Relaxed structures: Ibam SiSe2(010) on P4/nmm AgLaOS(001)

1 cell of SiSe2(010) on 2 of AgLaOS(001), with [100] along [110]; the film is strained by −2.1% and −4.6% in the plane and +5.5% along its normal. The learned potential PET-MAD placed the film on the substrate, for up to three pairs of terminations. DFT then relaxed up to 6 Å on each side of the interface, with the rest of the substrate held and the rest of the film rigid, and the same atoms of each slab alone.

The interface (8 Ag, 8 La, 8 O, 8 S, 16 Se and 8 Si atoms), relaxed in r2SCAN+rVV10:
56
Lattice="4.0521 4.0521 0 -4.0521 4.0521 0 0 0 50.4" pbc="T T F"
Ag 0.002 4.048 6.735
Ag 0.002 8.1 6.735
S -0.01 2.021 7.938
S -0.01 6.073 7.938
La -2.028 4.052 9.587
La 2.024 4.052 9.587
O 2.026 2.026 10.803
O -0.001 4.051 10.777
O 4.051 4.051 10.777
O 2.025 6.078 10.803
La 0 2.026 12.033
La 0 6.078 12.033
S -2.026 4.052 13.568
S 2.026 4.052 13.568
Ag 0 0 15.306
Ag -2.026 2.026 15.306
Ag 2.026 2.026 15.306
Ag 0 4.052 15.306
S 0 2.026 17.044
S 0 6.078 17.044
La -2.026 4.052 18.58
La 2.026 4.052 18.58
O 0 4.054 19.793
O 4.051 4.051 19.797
O -2.022 6.08 19.815
O 2.023 6.078 19.824
La 0.005 2.027 21.024
La 0 6.076 21.058
S 1.976 4.04 22.648
S -2.04 4.06 22.634
Ag -1.788 2.002 23.93
Ag 1.932 2.011 23.958
Se 0.018 6.626 25.933
Se -0.171 2.39 26.033
Si -0.11 0.416 27.196
Si -2.15 2.445 27.238
Se 2.021 4.559 28.42
Se -2.274 4.354 28.466
Se -0.001 2.551 30.981
Se -0.257 6.367 30.979
Si 1.898 2.433 32.231
Si -0.13 4.458 32.218
Se 1.766 4.34 33.471
Se -2.028 4.578 33.468
Se -0.257 2.315 36.066
Se -0.002 6.604 36.067
Si -0.13 0.406 37.304
Si -2.155 2.433 37.318
Se -2.286 4.34 38.557
Se 2.024 4.578 38.554
Se -0.002 2.55 41.189
Se -0.253 6.353 41.193
Si 1.897 2.425 42.433
Si -0.13 4.45 42.434
Se 1.757 4.313 43.691
Se -2.023 4.585 43.684

The strained slab of Ibam SiSe2(010) alone (16 Se and 8 Si atoms), relaxed in r2SCAN+rVV10:
24
Lattice="4.0521 4.0521 0 -4.0521 4.0521 0 0 0 32" pbc="T T F"
Se -0.282 2.28 7.079
Se -0.011 6.604 7.085
Si -0.143 0.391 8.337
Si -2.171 2.417 8.335
Se -2.293 4.319 9.576
Se 2.01 4.57 9.581
Se -0.018 2.543 12.211
Se -0.273 6.358 12.209
Si -0.146 4.45 13.447
Si 1.881 2.424 13.461
Se 1.75 4.332 14.701
Se -2.044 4.569 14.698
Se -0.273 2.306 17.295
Se -0.018 6.595 17.297
Si -0.146 0.398 18.533
Si -2.171 2.424 18.547
Se -2.303 4.332 19.787
Se 2.008 4.569 19.784
Se -0.018 2.542 22.419
Se -0.269 6.344 22.422
Si 1.881 2.417 23.662
Si -0.147 4.441 23.663
Se 1.741 4.304 24.921
Se -2.039 4.577 24.914
